Relaxed structures: GaAs/In0.25Al0.4375Ga0.3125As0.875P0.125 on GaAs(001)

Each layer is strained to the substrate's lattice, and an alloy is one quasirandom cell.

A superlattice of the two layers (Al12As46Ga31In5P2), relaxed in r2SCAN:
96
Lattice="7.9917 0 0 0 7.9917 0 0 0 34.4198" pbc="T T T"
Ga 0 0.004 0.672
Ga 3.996 0.008 0.672
Ga 0.001 3.992 0.668
Ga 3.994 3.988 0.696
As 1.998 0.004 2.088
As 5.994 0.007 2.091
As 1.991 3.993 2.095
As 6 3.991 2.096
Ga 1.996 1.997 3.509
Ga 5.996 1.998 3.513
Ga 1.997 5.996 3.503
Ga 5.995 5.995 3.503
As 0.001 1.997 4.927
As 3.995 1.999 4.925
As 0 5.996 4.92
As 3.996 5.995 4.921
Ga 0 -0.001 6.338
Ga 3.996 0 6.34
Ga 0.001 3.998 6.338
Ga 3.996 3.997 6.34
As 1.995 0 7.755
As 5.997 0 7.754
As 1.996 3.997 7.757
As 5.996 3.997 7.756
Ga 1.995 1.997 9.171
Ga 5.997 1.997 9.171
Ga 1.995 5.996 9.172
Ga 5.997 5.996 9.172
As 0 1.999 10.596
As 3.996 1.993 10.578
As 0 5.994 10.595
As 3.996 6 10.579
Ga 0 0 12.014
Ga 3.996 0 12.003
Ga 0 3.998 12.017
Ga 3.996 3.996 11.978
As 2.003 0 13.428
As 5.989 -0.001 13.428
As 2.02 3.998 13.41
As 5.97 3.998 13.41
Ga 2.018 2.006 14.834
Ga 5.971 2.005 14.833
Ga 2.019 5.988 14.837
Ga 5.97 5.989 14.839
As 7.99 2.077 16.2
As 0 5.915 16.208
As 3.995 1.984 16.295
As 3.993 6.011 16.304
Al 4.001 3.993 17.693
Al 7.988 3.992 17.689
In 0.001 0.005 17.752
Al 3.995 0.007 17.758
As 1.999 3.984 19.101
As 5.995 3.993 19.114
As 2.091 0.014 19.287
As 5.897 0.008 19.285
Ga 2.017 2.065 20.637
Al 5.976 2.055 20.619
Ga 2.01 5.931 20.586
Al 5.98 5.943 20.6
As 7.985 2.107 22.024
As 0.009 5.895 21.984
As 3.988 5.871 22.005
As 4.007 2.119 22.067
In 0.028 7.982 23.521
In 3.97 7.963 23.533
Al 4.028 4.028 23.575
Ga 7.978 4.021 23.554
P 5.998 4.105 24.898
As 2.01 4.007 24.993
As 6.002 7.88 25.11
As 1.991 7.986 25.203
In 5.969 2.093 26.444
Ga 2.008 2.056 26.498
Ga 1.97 5.934 26.529
Al 6.027 5.887 26.474
P 7.979 5.854 27.844
As 0.077 2.117 27.944
As 4.011 5.952 27.925
As 3.908 2.02 28.027
In 0.002 7.918 29.324
Al 3.978 4.015 29.423
Al 0.018 4.058 29.381
Al 3.984 7.958 29.365
As 1.988 4.029 30.841
As 6.005 4.008 30.805
As 2.078 7.964 30.879
As 5.901 7.982 30.865
Ga 2.001 2.008 32.247
Al 5.987 2.013 32.236
Ga 2.011 5.987 32.304
Al 5.977 5.981 32.26
As 3.999 2.013 33.672
As 7.987 1.994 33.657
As 4.006 5.981 33.708
As 7.979 5.998 33.677
